Relaxed surfaces of Cd2TeSe (P-4m2)

Miller indices refer to the conventional cell with roughly a = 4.5 Å, c = 6.3 Å. A slab's termination, or an adsorbate's site, needn't be the most stable one. Unless it was free, the lattice is the bulk crystal's, which may come from another functional.

A (112) slab with N added as an adsorbate (8 Cd, 1 N, 4 Se and 4 Te atoms, net moment 1 μB), relaxed in RPBE with the first 8 atoms held:
17
Lattice="6.5047 0 0 0 9.1944 0 0 0 21.4299" pbc="T T F"
Te 6.478 4.669 5.697
Se 6.449 9.1 5.941
Cd 5.304 2.227 6.52
Cd 5.077 6.937 6.68
Cd 1.487 4.684 8.119
Cd 1.49 9.093 8.138
Te 3.125 2.295 8.337
Se 3.112 6.882 8.473
Se 6.362 4.606 10.406
Te 6.389 0.019 10.623
Cd 4.751 2.433 10.741
Cd 4.724 6.76 10.837
Cd 2.04 0.398 12.385
Cd 1.568 4.475 12.459
Se 3.315 2.583 13.006
Te 3.388 7.263 13.372
N 1.667 6.265 13.679

A (112) slab (8 Cd, 4 Se and 4 Te atoms), relaxed in RPBE with the first 8 atoms held:
16
Lattice="6.5047 0 0 0 9.1944 0 0 0 21.4299" pbc="T T F"
Te 6.478 4.669 5.697
Se 6.449 9.1 5.941
Cd 5.304 2.227 6.52
Cd 5.077 6.937 6.68
Cd 1.487 4.684 8.119
Cd 1.49 9.093 8.138
Te 3.125 2.295 8.337
Se 3.112 6.882 8.473
Se 6.373 4.615 10.461
Te 6.378 9.193 10.586
Cd 4.756 2.408 10.783
Cd 4.736 6.813 10.809
Cd 1.839 4.539 12.251
Cd 2.046 0.061 12.406
Se 3.213 2.375 12.983
Te 3.227 6.819 13.236
